Relaxed point defects in Mg2Al20Sc (Amm2)

Each is one defect in a periodic cell, named by the atoms that it adds and removes. Nearby atoms may have rearranged, and its site needn't be the most stable one. Unless it was free, the lattice is the bulk crystal's, which may come from another functional.

One interstitial H atom (Al80HMg8Sc4), relaxed in r2SCAN with the lattice free:
93
Lattice="4.0434 4.052 0.0012 -4.0434 4.052 0.0012 0 2.0394 46.6437" pbc="T T T"
Mg 0.001 4.046 0.011
Al -2.019 6.072 -0.001
Al 2.024 6.07 0.001
Mg 0.003 8.098 0.012
Al 0.004 2.019 2.08
Al -2.019 4.047 2.076
Al 2.024 4.048 2.076
Al 0.001 6.071 2.081
Al -2.019 6.079 4.148
Al 2.024 6.08 4.144
Mg 0.004 4.053 4.158
Mg 0.001 8.105 4.159
Al 0.001 2.034 6.213
Al -2.019 4.063 6.208
Al 2.024 4.061 6.214
Al 0.004 6.086 6.215
Sc 0.004 4.063 8.291
Al -2.019 6.089 8.299
Al 2.024 6.085 8.299
Sc 0 8.115 8.293
Al -2.019 4.06 10.303
Al 0.003 2.035 10.364
Al 2.024 4.061 10.358
Al 0.002 6.087 10.365
Sc -0.056 4.06 12.47
Mg 2.024 6.009 12.517
Mg -2.019 6.165 12.516
Sc 0.061 8.112 12.472
H -2.019 4.065 12.799
Al 0.002 2.036 14.667
Al -2.019 4.064 14.724
Al 2.024 4.062 14.667
Al 0.002 6.088 14.669
Mg 0.003 4.064 16.741
Al -2.019 6.105 16.727
Al 2.024 6.078 16.727
Mg 0.001 8.116 16.743
Al 0.003 2.041 18.837
Al -2.019 4.066 18.831
Al 2.024 4.067 18.835
Al 0.001 6.093 18.838
Al 0.003 4.063 20.845
Al -2.019 6.087 20.841
Al 2.024 6.092 20.84
Al 0.001 8.115 20.846
Al 0.002 2.039 22.829
Al -2.019 4.064 22.83
Al 2.024 4.064 22.831
Al 0.003 6.091 22.831
Al 0.001 4.063 24.793
Al -2.019 6.09 24.795
Al 2.024 6.09 24.794
Al 0.003 8.116 24.794
Al 0.003 2.039 26.768
Al -2.019 4.061 26.764
Al 2.024 4.062 26.765
Al 0.002 6.091 26.769
Al 0.001 4.061 28.737
Al -2.019 6.089 28.742
Al 2.024 6.089 28.741
Al 0.003 8.113 28.739
Al 0.002 2.037 30.719
Al -2.019 4.064 30.715
Al 2.024 4.063 30.713
Al 0.002 6.089 30.72
Al 0.003 4.061 32.693
Al -2.019 6.087 32.696
Al 2.024 6.088 32.696
Al 0.002 8.113 32.695
Al 0.002 2.038 34.681
Al -2.019 4.062 34.676
Al 2.024 4.062 34.677
Al 0.002 6.09 34.683
Al 0.002 4.061 36.659
Al -2.019 6.087 36.66
Al 2.024 6.086 36.66
Al 0.003 8.113 36.66
Al 0.002 2.035 38.635
Al -2.019 4.062 38.628
Al 2.024 4.062 38.627
Al 0.002 6.087 38.636
Al 0.002 4.06 40.594
Al -2.019 6.087 40.594
Al 2.024 6.088 40.593
Al 0.002 8.112 40.596
Al 0.002 2.034 42.582
Al -2.019 4.058 42.574
Al 2.024 4.059 42.576
Al 0.002 6.086 42.583
Al 0.001 4.058 44.576
Al -2.019 6.087 44.574
Al 2.024 6.085 44.575
Al 0.003 8.11 44.577
